Relaxed point defects in Au4Ti3O8 (R-3m)

Each is one defect in a periodic cell, named by the atoms that it adds and removes. Nearby atoms may have rearranged, and its site needn't be the most stable one. Unless it was free, the lattice is the bulk crystal's, which may come from another functional.

One interstitial Au atom (Au25O48Ti18, charge +4, atomic moments summing to 0.9 μB), loosely relaxed in r2SCAN:
91
Lattice="3.0259 8.7349 -6.1186 9.0776 1.747 6.1186 9.0776 -1.747 -6.1186" pbc="T T T"
O 12.095 7.016 -10.191
Ti 11.89 5.231 -9.27
Ti 10.477 2.615 -9.074
Ti 7.588 7.796 -9.107
O 9.028 3.342 -8.158
O 12.059 3.487 -8.213
O 13.556 6.122 -8.219
O 7.445 6.173 -8.143
O 10.763 6.196 -8.147
Au 12.089 3.491 -6.16
Au 7.575 0.886 -6.115
Au 10.605 0.865 -6.14
Au 9.05 3.5 -6.133
Au 15.101 3.488 -6.133
Au 7.567 6.118 -6.102
Au 10.59 6.118 -6.122
Au 13.62 6.108 -6.142
Au 9.093 8.743 -6.084
Au 12.135 8.727 -6.11
Au 15.154 8.733 -6.118
Au 16.698 6.141 -6.048
O 4.318 6 -4.154
O 7.44 0.818 -4.054
O 10.754 0.779 -4.115
O 13.504 0.775 -4.084
O 6.027 3.478 -4.072
O 12.091 3.485 -4.105
O 15.09 3.638 -4.093
O 9.036 3.661 -4.107
O 10.417 6.038 -4.097
O 19.708 6.028 -4.094
O 13.734 6.057 -4.1
O 15.178 8.747 -4.071
O 12.155 8.891 -4.086
O 16.493 6.021 -4.039
O 7.625 6.11 -4.028
O 9.122 8.745 -4.032
O 6.094 8.797 -4.029
O 18.194 8.897 -4.043
Ti 4.373 4.203 -3.157
Ti 7.543 -0.826 -3.08
Ti 10.532 -0.711 -3.081
Ti 5.983 1.697 -3.126
Ti 16.569 4.319 -3.077
Ti 13.595 4.43 -3.136
Au 6.058 6.989 -3.059
Ti 15.125 6.99 -3.062
Ti 13.784 -0.702 -2.97
Ti 12.166 1.8 -2.997
Ti 7.622 4.209 -3.044
Ti 10.613 4.328 -3.047
Ti 9.287 7.002 -2.973
O 12.127 0.019 -2.052
O 1.375 2.698 -2.05
O 10.712 2.681 -2.071
O 12.065 5.082 -2.082
O 6.009 5.182 -2.092
O 9.086 5.217 -2.054
O 15.08 5.232 -2.054
O 13.764 7.96 -2.086
O 9.119 -0.163 -2.018
O 3.066 -0.14 -2.03
O 15.214 -0.12 -1.999
O 6.063 0.011 -2.02
O 4.649 2.724 -2.042
O 7.4 2.719 -2.01
O 13.474 2.716 -2.048
O 16.777 2.692 -2.04
O 7.788 7.982 -1.97
O 10.55 7.951 -2.033
Au 13.562 7.835 -0.077
Au 0.028 0.009 -0.006
Au 3.055 0.005 0.012
Au 15.163 0.025 0.038
Au 4.536 2.624 -0.004
Au 7.546 2.628 0.014
Au 10.578 2.607 -0.01
Au 13.615 2.624 -0.003
Au 9.051 5.229 -0.002
Au 12.06 5.218 -0.045
Au 15.102 5.244 -0.006
Au 10.589 7.865 -0.004
O 7.7 2.546 2.043
O 13.757 2.528 2.042
O 10.453 2.554 2.034
O 9.044 5.241 2.044
O 12.018 5.365 1.992
Ti 7.679 0.88 2.946
Ti 10.667 0.934 3.069
Ti 9.073 3.497 3.057
O 9.11 1.75 4.066

One interstitial Au atom (Au25O48Ti18, charge +2, atomic moments summing to 0.9 μB), loosely relaxed in r2SCAN:
91
Lattice="3.0259 8.7349 -6.1186 9.0776 1.747 6.1186 9.0776 -1.747 -6.1186" pbc="T T T"
O 12.041 7.005 -10.185
Ti 7.604 7.734 -9.128
Ti 11.885 5.288 -9.026
O 7.431 6.088 -8.259
O 9.051 3.315 -8.158
O 12.064 3.483 -8.168
O 13.435 6.152 -8.214
O 10.635 6.31 -8.102
Au 7.803 6.057 -6.275
Au 13.627 6.048 -6.177
Au 16.629 6.057 -6.174
Au 15.144 8.696 -6.151
Au 9.072 -1.737 -6.112
Au 10.597 0.856 -6.13
Au 9.086 3.447 -6.123
Au 12.094 3.461 -6.128
Au 10.672 6.15 -6.048
O 4.076 6.12 -4.19
O 8.014 6.102 -4.188
O 10.732 0.759 -4.095
O 13.497 0.753 -4.088
O 7.391 0.87 -4.074
O 6.033 3.444 -4.085
O 12.127 3.432 -4.091
O 9.087 3.609 -4.087
O 15.133 3.594 -4.085
O 13.727 5.934 -4.137
O 16.483 5.976 -4.136
Au 6.05 6.486 -4.058
O 9.152 8.729 -4.063
O 15.152 8.727 -4.12
O 6.065 8.896 -4.097
O 12.109 8.915 -4.108
O 18.183 8.937 -4.088
O 10.571 6.025 -4.012
O 19.675 6.069 -4.012
Ti 15.027 6.954 -3.192
Ti 10.577 -0.885 -3.103
Ti 7.587 -0.753 -3.099
Ti 5.899 1.7 -3.139
Ti 4.459 4.307 -3.105
Ti 10.655 4.334 -3.101
Ti 16.617 4.375 -3.097
Ti 19.599 4.381 -3.072
Ti 12.092 1.701 -3.035
Ti 7.638 4.19 -3.009
Ti 13.649 4.281 -3.041
Ti 9.265 6.995 -2.908
O 13.738 7.894 -2.169
O 3.045 -0.206 -2.066
O 9.107 -0.14 -2.06
O 12.111 -0.051 -2.064
O 13.493 2.627 -2.053
O 10.738 2.658 -2.062
O 4.624 2.754 -2.052
O 6.065 5.098 -2.087
O 15.113 5.236 -2.07
O 7.747 7.89 -2.094
O 15.14 -0.167 -2.036
O 6.025 0.021 -2.044
O 1.39 2.711 -2.049
O 7.41 2.685 -2.015
O 16.78 2.692 -2.042
O 12.129 5.009 -2.045
O 9.117 5.18 -2.044
O 10.545 8.001 -1.991
Au 13.384 7.821 -0.184
Au 3.039 0.016 -0.043
Au 6.071 0.015 0.01
Au 9.103 0.018 -0.026
Au 15.131 0.014 -0.004
Au 4.537 2.631 -0.004
Au 7.555 2.632 0.024
Au 10.59 2.599 -0.017
Au 13.607 2.591 -0.012
Au 16.627 2.635 -0.007
Au 6.056 5.195 -0.028
Au 9.092 5.212 -0.003
Au 12.092 5.193 -0.018
Au 15.129 5.264 -0.02
Au 10.511 7.895 0.065
O 13.701 2.522 2.033
O 10.454 2.557 2.027
O 9.065 5.229 2.035
O 12.079 5.405 2.013
O 7.706 2.571 2.058
Ti 7.618 0.917 2.985
Ti 10.636 0.931 2.991
Ti 4.624 0.897 3.06
Ti 9.08 3.514 3.136
O 9.12 1.749 4.072

O in place of one Ti atom (Au24O49Ti17, charge -2), loosely relaxed in r2SCAN:
90
Lattice="3.0259 8.7349 -6.1186 9.0776 1.747 6.1186 9.0776 -1.747 -6.1186" pbc="T T T"
O 12.083 6.997 -10.223
Ti 12.077 5.252 -9.106
O 13.535 6.236 -8.263
O 9.209 3.334 -8.141
O 12.141 3.482 -8.14
O 10.764 6.219 -8.15
O 7.681 6.34 -7.997
Au 13.606 6.038 -6.269
Au 10.633 0.864 -6.162
Au 16.651 6.08 -6.209
Au 6.04 8.707 -6.173
Au 7.607 0.884 -6.137
Au 6.091 3.523 -6.123
Au 9.122 3.484 -6.107
Au 12.118 3.47 -6.095
Au 10.601 6.12 -6.112
Au 12.113 8.707 -6.135
Au 15.184 3.467 -6.042
Au 7.605 6.127 -6.031
Au 4.469 6.175 -5.973
O 13.553 5.74 -4.336
O 16.755 5.854 -4.252
O 6.069 8.919 -4.16
O 15.255 8.99 -4.248
O 7.458 0.813 -4.093
O 10.725 0.812 -4.117
O 13.484 0.819 -4.097
O 6.082 3.513 -4.065
O 12.096 3.459 -4.06
O 9.1 3.65 -4.069
O 10.432 6.044 -4.076
O 19.903 6.04 -4.068
O 9.074 8.716 -4.095
O 11.983 8.868 -4.102
O 18.234 8.892 -4.117
O 15.198 3.623 -4.026
O 7.66 5.977 -4.011
O 4.519 6.06 -3.966
Ti 10.579 -0.819 -3.173
Ti 13.684 9.478 -3.153
Ti 7.567 -0.803 -3.089
Ti 5.953 1.714 -3.097
Ti 13.723 4.527 -3.085
Ti 16.66 4.579 -3.053
Ti 9.057 6.958 -3.118
Ti 7.566 9.578 -3.105
Ti 12.2 1.778 -3.032
Ti 7.631 4.271 -2.984
Ti 10.66 4.347 -3.045
Ti 4.613 4.422 -3.033
Ti 16.644 9.383 -3.049
Ti 10.628 9.585 -2.989
O 14.011 7.616 -2.708
O 9.12 -0.154 -2.066
O 15.091 -0.164 -2.07
O 6.079 0.016 -2.066
O 12.095 -0.029 -2.099
O 1.454 2.662 -2.09
O 7.624 7.96 -2.11
O 2.963 -0.287 -2.045
O 4.694 2.693 -2.029
O 7.462 2.651 -2.031
O 10.719 2.713 -2.045
O 13.471 2.66 -2.03
O 16.873 2.683 -2.035
O 6.108 5.031 -1.959
O 12.106 5.095 -2.023
O 9.107 5.223 -2.03
O 15.172 5.152 -2.002
O 10.337 7.911 -2.005
O 13.069 8.104 -1.786
Au 12.137 0.021 -0.078
Au 6.062 0.005 -0.025
Au 15.135 0.006 -0.034
Au 18.132 0.026 -0.033
Au 4.548 2.611 -0.006
Au 7.557 2.594 0.008
Au 10.578 2.599 -0.013
Au 13.637 2.639 -0.005
Au 9.129 5.223 0.009
Au 12.152 5.245 0.012
Au 10.551 7.858 0.036
O 7.649 2.514 2.047
O 10.41 2.472 1.996
O 13.787 2.586 2.02
O 9.148 5.224 2.039
O 12.208 5.42 2.042
Ti 9.013 3.491 3.007
Ti 10.634 6.03 3.055
O 9.057 1.788 4.05

O in place of one Ti atom (Au24O49Ti17, charge -4), loosely relaxed in r2SCAN:
90
Lattice="3.0259 8.7349 -6.1186 9.0776 1.747 6.1186 9.0776 -1.747 -6.1186" pbc="T T T"
O 12.098 6.981 -10.23
Ti 12.099 5.242 -9.109
O 13.543 6.251 -8.26
O 10.777 6.212 -8.156
O 9.178 3.338 -8.145
O 12.125 3.475 -8.133
O 7.716 6.368 -8.002
Au 13.612 6.045 -6.264
Au 10.626 0.864 -6.162
Au 16.641 6.071 -6.21
Au 7.616 0.889 -6.14
Au 6.077 3.532 -6.128
Au 9.106 3.499 -6.106
Au 12.108 3.463 -6.091
Au 10.604 6.119 -6.112
Au 12.114 8.7 -6.144
Au 7.6 6.137 -6.038
Au 4.51 6.161 -5.939
O 13.529 5.709 -4.333
O 15.268 9.025 -4.252
O 16.73 5.835 -4.245
O 6.074 8.917 -4.16
O 7.481 0.806 -4.093
O 10.724 0.817 -4.112
O 13.477 0.814 -4.083
O 12.08 3.441 -4.058
O 6.079 3.522 -4.068
O 9.081 3.66 -4.067
O 10.428 6.043 -4.069
O 19.902 6.045 -4.065
O 9.081 8.725 -4.098
O 11.986 8.869 -4.105
O 18.246 8.899 -4.115
O 15.174 3.596 -4.01
O 7.655 5.993 -4.015
O 4.518 6.043 -3.934
Ti 10.598 -0.845 -3.203
Ti 7.588 -0.813 -3.073
Ti 6.003 1.718 -3.106
Ti 10.628 4.337 -3.066
Ti 13.688 4.511 -3.084
Ti 16.619 4.547 -3.064
Ti 9.057 6.972 -3.111
Ti 16.658 9.406 -3.06
Ti 13.7 9.469 -3.108
Ti 12.169 1.768 -3.012
Ti 7.594 4.315 -2.968
Ti 4.575 4.374 -3.033
Ti 10.644 9.584 -3.011
O 14.095 7.678 -2.715
O 2.998 -0.234 -2.067
O 9.125 -0.157 -2.078
O 15.094 -0.162 -2.068
O 6.104 0.029 -2.069
O 12.092 -0.042 -2.099
O 1.452 2.679 -2.091
O 10.7 2.7 -2.051
O 7.631 7.957 -2.117
O 4.707 2.678 -2.036
O 7.474 2.667 -2.047
O 13.453 2.651 -2.025
O 16.877 2.67 -2.043
O 6.091 5.028 -1.961
O 12.077 5.078 -2.032
O 15.147 5.14 -2.004
O 9.098 5.235 -2.031
O 10.343 7.918 -2.015
O 13.095 8.085 -1.767
Au 3.022 -0.012 -0.063
Au 12.134 0.014 -0.078
Au 6.065 0.003 -0.027
Au 15.142 0.008 -0.031
Au 4.551 2.61 0.001
Au 7.569 2.586 -0.001
Au 10.571 2.595 -0.01
Au 13.639 2.641 -0.003
Au 9.116 5.237 0.009
Au 12.13 5.236 0.004
Au 10.561 7.866 0.028
Au 6.091 5.182 0.086
O 7.65 2.517 2.049
O 10.411 2.482 2.006
O 13.814 2.603 2.02
O 9.138 5.225 2.039
O 12.183 5.418 2.047
Ti 4.556 0.866 3.027
Ti 9.035 3.485 2.994
Ti 10.598 6.06 3.068
O 9.069 1.779 4.046
Au 9.065 1.76 6.079

O in place of one Ti atom (Au24O49Ti17, charge -3, atomic moments summing to 0.9 μB), loosely relaxed in r2SCAN:
90
Lattice="3.0259 8.7349 -6.1186 9.0776 1.747 6.1186 9.0776 -1.747 -6.1186" pbc="T T T"
O 12.085 6.993 -10.226
Ti 12.082 5.251 -9.103
O 13.536 6.247 -8.266
O 10.766 6.217 -8.152
O 9.204 3.335 -8.146
O 12.139 3.481 -8.136
O 7.683 6.345 -8.001
Au 13.612 6.049 -6.273
Au 10.633 0.866 -6.163
Au 16.647 6.075 -6.211
Au 6.039 8.715 -6.177
Au 7.609 0.889 -6.137
Au 6.086 3.526 -6.124
Au 9.119 3.491 -6.109
Au 12.115 3.472 -6.093
Au 10.6 6.122 -6.111
Au 12.11 8.707 -6.136
Au 7.6 6.13 -6.033
Au 4.493 6.173 -5.956
O 13.556 5.731 -4.338
O 16.752 5.851 -4.249
O 6.064 8.922 -4.161
O 15.252 8.994 -4.248
O 7.459 0.808 -4.092
O 10.724 0.819 -4.114
O 13.483 0.816 -4.093
O 6.082 3.514 -4.066
O 12.096 3.457 -4.058
O 9.097 3.652 -4.068
O 10.433 6.042 -4.071
O 19.908 6.044 -4.067
O 9.073 8.716 -4.097
O 11.982 8.868 -4.1
O 18.232 8.892 -4.115
O 15.196 3.614 -4.017
O 7.659 5.981 -4.011
O 4.523 6.055 -3.951
Ti 10.577 -0.818 -3.177
Ti 13.683 9.478 -3.154
Ti 7.568 -0.807 -3.089
Ti 5.959 1.715 -3.099
Ti 13.724 4.521 -3.09
Ti 16.656 4.573 -3.055
Ti 9.055 6.959 -3.12
Ti 16.643 9.389 -3.052
Ti 7.563 9.577 -3.105
Ti 12.198 1.776 -3.029
Ti 7.629 4.273 -2.984
Ti 10.658 4.347 -3.042
Ti 4.612 4.417 -3.024
Ti 10.626 9.585 -2.989
O 14.022 7.622 -2.707
O 2.964 -0.279 -2.055
O 9.115 -0.151 -2.07
O 15.089 -0.165 -2.073
O 6.08 0.017 -2.068
O 12.093 -0.032 -2.1
O 1.456 2.666 -2.092
O 7.626 7.955 -2.114
O 4.695 2.684 -2.031
O 7.464 2.652 -2.039
O 10.718 2.708 -2.048
O 13.469 2.66 -2.028
O 16.878 2.677 -2.036
O 6.105 5.025 -1.958
O 12.102 5.093 -2.026
O 9.106 5.225 -2.03
O 15.17 5.152 -2.002
O 10.34 7.913 -2.008
O 13.085 8.11 -1.774
Au 12.134 0.018 -0.078
Au 6.061 0.003 -0.026
Au 15.135 0.007 -0.035
Au 18.133 0.025 -0.035
Au 4.549 2.609 -0.004
Au 7.562 2.59 0.005
Au 10.577 2.599 -0.013
Au 13.636 2.643 -0.002
Au 9.125 5.229 0.009
Au 12.147 5.248 0.01
Au 10.556 7.863 0.034
Au 6.103 5.196 0.083
O 7.65 2.515 2.048
O 10.41 2.474 1.999
O 13.787 2.589 2.022
O 9.148 5.224 2.039
O 12.203 5.422 2.044
Ti 9.014 3.49 3
Ti 10.634 6.031 3.056
O 9.058 1.785 4.049

O in place of one Au atom (Au23O49Ti18, charge +1, atomic moments summing to 1.8 μB), loosely relaxed in r2SCAN:
90
Lattice="3.0259 8.7349 -6.1186 9.0776 1.747 6.1186 9.0776 -1.747 -6.1186" pbc="T T T"
O 12.113 6.983 -10.189
Ti 10.494 2.788 -9.178
Ti 12.285 5.235 -9.16
Ti 10.634 7.791 -9.045
O 9.021 3.337 -8.152
O 12.09 3.493 -8.158
O 10.747 6.166 -8.139
O 13.489 6.203 -8.134
O 7.445 6.301 -8.14
Au 7.591 0.854 -6.098
Au 10.615 0.895 -6.114
Au 6.04 3.496 -6.098
Au 9.03 3.5 -6.114
Au 12.089 3.484 -6.109
Au 15.085 3.503 -6.115
Au 4.56 6.109 -6.112
Au 10.582 6.088 -6.099
Au 13.621 6.144 -6.095
Au 16.659 6.1 -6.095
Au 7.564 6.168 -6.103
Au 3.07 8.729 -6.121
Au 9.046 8.729 -6.115
Au 15.126 8.723 -6.12
O 7.444 0.791 -4.06
O 10.758 0.847 -4.09
O 13.489 0.758 -4.075
O 12.097 3.491 -4.058
O 9.016 3.646 -4.073
O 15.079 3.663 -4.073
O 4.42 5.998 -4.08
O 10.465 5.998 -4.064
O 7.704 6.087 -4.07
O 19.804 6.08 -4.071
O 9.066 8.735 -4.066
O 15.142 8.732 -4.067
O 11.993 8.86 -4.106
O 18.21 8.879 -4.098
O 6.035 3.49 -4.049
O 16.508 6.038 -4.05
O 13.77 6.117 -4.049
O 5.995 8.874 -4.034
Ti 10.611 -0.781 -3.202
Ti 13.465 9.424 -3.192
Ti 4.43 4.209 -3.06
Ti 10.482 4.212 -3.072
Ti 16.55 4.209 -3.06
Ti 7.456 4.536 -3.057
Ti 13.505 4.531 -3.075
Ti 7.443 9.436 -3.117
Ti 6.211 1.745 -3.015
Ti 12.282 1.74 -3.002
Ti 9.244 6.993 -3.016
Ti 15.287 6.974 -2.974
O 9.086 -0.149 -2.057
O 3.006 -0.089 -2.049
O 15.066 -0.129 -2.045
O 6.047 -0.021 -2.047
O 12.102 -0.004 -2.039
O 1.415 2.725 -2.027
O 4.66 2.658 -2.027
O 7.437 2.736 -2.016
O 10.743 2.658 -2.035
O 13.517 2.749 -2.031
O 16.802 2.656 -2.022
O 5.991 5.088 -2.036
O 12.055 5.087 -2.038
O 9.067 5.237 -2.036
O 15.116 5.238 -2.027
O 7.729 7.907 -2.02
O 10.483 7.991 -2.032
O 13.776 7.984 -2.024
O 3.014 -0.143 -0.733
Au 9.044 -0.003 -0.026
Au 15.127 0.007 -0.018
Au 4.53 2.588 0.012
Au 10.607 2.586 0.005
Au 13.635 2.646 0.007
Au 7.562 2.652 0.021
Au 9.073 5.235 0.014
Au 12.061 5.244 0
Au 10.616 7.901 0.009
O 13.762 2.573 2.049
O 12.038 5.396 2.04
O 10.488 2.488 2.052
O 7.726 2.593 2.055
O 9.07 5.234 2.066
Ti 13.708 0.891 2.854
Ti 7.438 1.053 3.089
Ti 9.258 3.488 3.106
O 9.096 1.721 4.064

O in place of one Au atom (Au23O49Ti18, charge -1), loosely relaxed in r2SCAN:
90
Lattice="3.0259 8.7349 -6.1186 9.0776 1.747 6.1186 9.0776 -1.747 -6.1186" pbc="T T T"
O 12.101 7.01 -10.264
Ti 12.112 5.311 -9.309
Ti 10.639 2.654 -9.099
Ti 7.596 7.845 -9.054
O 12.143 3.539 -8.168
O 7.426 6.158 -8.151
O 10.744 6.2 -8.207
O 13.478 6.197 -8.205
O 9.081 3.357 -8.138
Au 10.591 6.11 -6.168
Au 13.623 6.111 -6.155
Au 7.599 0.839 -6.118
Au 10.573 0.853 -6.132
Au 6.061 3.497 -6.103
Au 9.084 3.487 -6.086
Au 12.123 3.511 -6.125
Au 15.141 3.492 -6.098
Au 7.556 6.102 -6.101
Au 16.63 6.097 -6.149
Au 18.063 8.734 -6.074
O 7.424 0.814 -4.081
O 10.717 0.823 -4.095
O 13.458 0.808 -4.081
O 6.077 3.489 -4.061
O 12.112 3.495 -4.079
O 15.151 3.652 -4.051
O 4.42 6.031 -4.117
O 7.687 5.991 -4.062
O 10.448 6.02 -4.111
O 13.765 6.025 -4.091
O 16.507 6.024 -4.08
O 19.801 6.031 -4.069
O 15.175 8.715 -4.094
O 6.026 8.905 -4.117
O 18.144 8.896 -4.057
O 9.08 3.638 -4.043
O 9.111 8.776 -4.036
O 12.072 8.92 -4.014
Ti 7.604 -0.899 -3.169
Ti 13.652 9.547 -3.168
Ti 10.527 -0.879 -3.123
Ti 6.03 1.733 -3.059
Ti 4.562 4.396 -3.077
Ti 10.605 4.4 -3.074
Ti 9.043 7.015 -3.13
Ti 15.128 6.961 -3.104
Ti 12.07 1.727 -3.044
Ti 7.596 4.328 -2.981
Ti 13.621 4.329 -3.048
Ti 16.658 4.381 -3.015
Ti 10.63 9.652 -2.76
O 3.053 -0.173 -2.056
O 12.068 -0.011 -2.066
O 4.679 2.714 -2.051
O 7.665 7.92 -2.088
O 13.758 7.963 -2.07
O 9.084 -0.165 -2.041
O 15.005 -0.171 -1.997
O 6.087 -0.007 -2.018
O 1.399 2.733 -2.049
O 7.419 2.695 -1.982
O 10.73 2.713 -2.047
O 13.477 2.703 -2.034
O 16.825 2.702 -2.035
O 6.055 5.081 -2.028
O 12.118 5.081 -2.043
O 9.097 5.245 -2.041
O 15.127 5.244 -2.032
O 10.391 7.855 -2.019
O 11.379 10.11 -1.028
Au 2.98 0 -0.027
Au 6.082 0.017 0.036
Au 9.068 0.007 0.028
Au 12.083 -0.007 -0.024
Au 4.525 2.625 -0.009
Au 10.596 2.626 -0.004
Au 13.625 2.628 0.024
Au 9.083 5.237 0.001
Au 12.119 5.255 0.009
Au 10.552 7.794 0.027
Au 13.602 7.907 -0.036
Au 7.553 2.615 0.089
O 10.474 2.554 2.049
O 9.089 5.295 2.046
O 13.768 2.53 2.075
O 12.109 5.422 2.056
O 7.706 2.523 2.153
Ti 4.516 0.862 3.006
Ti 9.095 3.56 2.97
O 9.343 1.885 4.119

O in place of one Au atom (Au23O49Ti18, charge -3), loosely relaxed in r2SCAN:
90
Lattice="3.0259 8.7349 -6.1186 9.0776 1.747 6.1186 9.0776 -1.747 -6.1186" pbc="T T T"
O 12.112 7.057 -10.233
Ti 12.167 5.337 -9.302
O 9.074 3.436 -8.221
O 12.139 3.571 -8.206
O 7.494 6.127 -8.229
O 10.761 6.198 -8.201
O 13.483 6.223 -8.182
Au 9.069 3.499 -6.153
Au 12.125 3.536 -6.161
Au 7.563 6.059 -6.172
Au 10.577 6.096 -6.181
Au 16.579 6.076 -6.189
Au 7.614 0.858 -6.076
Au 10.601 0.954 -6.106
Au 13.594 6.135 -6.139
Au 4.554 6.167 -6.125
Au 9.108 8.727 -6.101
Au 12.096 8.757 -5.95
O 10.39 5.971 -4.152
O 10.682 0.844 -4.076
O 13.416 0.799 -4.116
O 6.054 3.438 -4.062
O 12.106 3.498 -4.107
O 9.066 3.578 -4.082
O 15.136 3.639 -4.068
O 7.619 5.891 -4.116
O 4.452 6.046 -4.1
O 13.742 6.037 -4.086
O 16.48 6.017 -4.128
O 19.841 6.13 -4.109
O 9.024 8.711 -4.06
O 15.15 8.75 -4.084
O 5.924 8.908 -4.11
O 18.246 8.886 -4.087
O 7.438 0.833 -4.042
O 12.133 8.969 -3.84
Ti 7.63 -0.88 -3.098
Ti 10.516 -0.814 -3.095
Ti 7.589 4.258 -3.06
Ti 10.592 4.397 -3.088
Ti 13.636 4.365 -3.105
Ti 8.949 6.962 -3.134
Ti 15.145 7.01 -3.089
Ti 7.498 9.571 -3.134
Ti 16.694 9.562 -3.132
Ti 6.044 1.704 -2.982
Ti 12.099 1.748 -3.041
Ti 4.553 4.397 -3.038
Ti 16.692 4.372 -3.039
Ti 10.555 9.571 -2.731
O 12.036 0.014 -2.062
O 4.64 2.704 -2.067
O 10.719 2.709 -2.071
O 13.47 2.712 -2.063
O 12.097 5.078 -2.084
O 9.043 5.166 -2.068
O 15.132 5.246 -2.056
O 7.554 7.86 -2.135
O 3.281 -0.192 -2.006
O 9.067 -0.154 -1.951
O 14.792 -0.179 -2.003
O 6.095 -0.038 -2.029
O 16.865 2.77 -1.984
O 1.495 2.952 -2.013
O 6.059 5.051 -2.038
O 10.261 7.621 -2.034
O 13.842 7.973 -2.023
O 7.383 2.67 -1.921
O 11.048 9.816 -1.129
Au 3.053 0.001 0.001
Au 12.06 0.01 -0.014
Au 14.991 0.023 0.022
Au 4.508 2.617 -0.03
Au 10.606 2.636 -0.038
Au 13.633 2.636 -0.01
Au 6.05 5.205 0.007
Au 9.057 5.193 -0.012
Au 15.123 5.223 0.003
Au 12.13 5.256 -0.04
Au 10.528 7.704 0
Au 7.566 2.6 0.209
O 13.8 2.532 2.04
O 10.52 2.588 1.973
O 9.101 5.268 2.042
O 12.135 5.455 2.003
O 7.78 2.527 2.312
Ti 10.609 6.194 2.961
Ti 10.642 1.002 3.18
Ti 9.231 3.49 3.183
O 9.871 2.213 4.29

O in place of one Au atom (Au23O49Ti18, charge -2, atomic moments summing to 0.9 μB), relaxed in r2SCAN:
90
Lattice="3.0259 8.7349 -6.1186 9.0776 1.747 6.1186 9.0776 -1.747 -6.1186" pbc="T T T"
O 12.13 7.041 -10.22
Ti 11.962 5.305 -9.323
Ti 13.664 7.723 -9.2
Ti 7.669 7.734 -9.118
O 9.127 3.409 -8.182
O 12.112 3.541 -8.204
O 7.44 6.142 -8.188
O 10.728 6.207 -8.22
O 13.478 6.152 -8.195
Au 12.109 3.519 -6.151
Au 10.563 6.114 -6.198
Au 16.574 6.139 -6.161
Au 7.576 0.918 -6.105
Au 10.576 0.862 -6.123
Au 6.054 3.505 -6.122
Au 9.103 3.491 -6.129
Au 7.555 6.076 -6.141
Au 13.582 6.109 -6.149
Au 4.571 6.174 -6.129
Au 12.113 8.751 -5.982
O 10.401 6.009 -4.164
O 10.7 0.772 -4.089
O 13.475 0.846 -4.077
O 7.433 0.867 -4.061
O 6.054 3.475 -4.064
O 12.106 3.497 -4.095
O 9.103 3.596 -4.079
O 15.157 3.666 -4.078
O 7.623 5.918 -4.1
O 13.697 6.023 -4.096
O 19.779 6.013 -4.136
O 4.404 6.076 -4.107
O 16.476 6.08 -4.112
O 15.159 8.785 -4.084
O 6.095 8.909 -4.09
O 9.099 8.749 -4.034
O 18.221 8.933 -4.047
O 12.153 8.954 -3.893
Ti 8.859 7.013 -3.175
Ti 7.714 -0.738 -3.117
Ti 11.944 1.741 -3.072
Ti 7.654 4.188 -3.051
Ti 13.695 4.243 -3.068
Ti 10.653 4.516 -3.084
Ti 14.936 7.054 -3.128
Ti 5.896 1.738 -3.027
Ti 4.621 4.527 -3.048
Ti 16.727 4.559 -3.027
Ti 10.805 9.465 -2.548
O 12.103 0.006 -2.06
O 10.694 2.724 -2.083
O 13.46 2.683 -2.05
O 12.123 5.089 -2.061
O 9.057 5.202 -2.071
O 15.113 5.281 -2.061
O 10.34 7.616 -2.087
O 7.636 7.941 -2.088
O 9.118 -0.175 -1.964
O 15.117 -0.188 -1.979
O 3.138 -0.125 -2.032
O 6.087 0.009 -2.014
O 7.401 2.67 -1.968
O 1.41 2.773 -2.029
O 4.64 2.754 -2.044
O 16.767 2.807 -2.025
O 6.089 5.091 -2.037
O 13.797 7.993 -2.032
O 11.287 9.364 -0.742
Au 10.593 2.663 -0.058
Au 3.068 0.023 -0.003
Au 6.106 0.012 0.043
Au 12.098 0.026 -0.012
Au 13.617 2.624 0
Au 4.524 2.651 -0.005
Au 6.065 5.241 0.004
Au 9.038 5.195 -0.011
Au 12.167 5.228 -0.014
Au 10.453 7.564 -0.045
Au 15.104 0.074 0.055
Au 7.545 2.588 0.103
O 10.492 2.663 1.962
O 9.071 5.297 2.036
O 12.166 5.408 2.024
O 13.759 2.538 2.053
O 7.678 2.507 2.16
Ti 4.636 1.004 3.014
Ti 10.666 1.155 3.05
Ti 10.686 6.006 3.026
Ti 8.91 3.516 3.06
O 9.353 2.023 4.088
